Computed properties of Ag2PbS2Te (Imm2)

This crystal was built from Ag2SnS2Te (Imm2; itself a constructed crystal) by replacing Sn by Pb.

The geometry is from r2SCAN (our DFT code, 500 eV cutoff) under symmetry constraints. Single-point runs followed with LDA (VASP). Values from PBEsol (our DFT code) and the machine-learned potential PET-OMat-S follow a separate relaxation.

Computing times, on virtual CPUs of a shared AMD EPYC server
Method | k-points | One run
r2SCAN (our DFT code) | 10×10×10 | 3.7 min on 1 CPU
PBEsol (our DFT code) | 10×10×10 | 2 min on 1 CPU
LDA (VASP) | 10×10×10 | not given
SCAN (VASP) | 10×10×10 | not given
TASK (VASP) | 10×10×10 | not given
HSE06 (our DFT code) | 10×10×10 | 1.7 min on 16 CPUs
PET-OMat-S | n/a | under 1 s on 1 CPU
One run is the wall time to compute the 6-atom cell from scratch, at fixed geometry with those k-points, plus any analysis of its bands, orbitals and charges, which differs between methods.

The formation energy's elemental references include the S8 molecule. The density of states is a broadened average over interpolated bands, and can be 20% or more from the value at the Fermi level itself.

{"space_group": "Imm2 (No. 44)", "abc_angstrom": [4.401, 12.684, 6.048], "angles": [90, 90, 90], "sites": [["S", "4d", 0, 0.172, 0.2941], ["Ag", "4d", 0, 0.3148, 0.0002], ["Pb", "2a", 0, 0, 0.0822], ["Te", "2b", 0, 0.5, 0.2678]]}

Property | r2SCAN | PBEsol | PET-OMat-S | LDA
Formation energy (eV/atom) | −0.154 | −0.056 | −0.088 | n/a
Volume per atom (Å³) | 28.13 | 27.05 | 28.78 | n/a
Bulk modulus (GPa) | n/a | 52 | 41 | n/a
Density of states at E_F (states/eV per atom) | 0.08 | 0.24 | n/a | 0.15
Shear modulus (GPa) | n/a | 11 | 11 | n/a
Debye temperature from elasticity (K) | n/a | 151 | 147 | n/a
Highest phonon at Γ (cm⁻¹) | n/a | 271 | 260 | n/a

It has no band gap in r2SCAN.

At 0 K, PBEsol finds no imaginary vibration at the zone centre.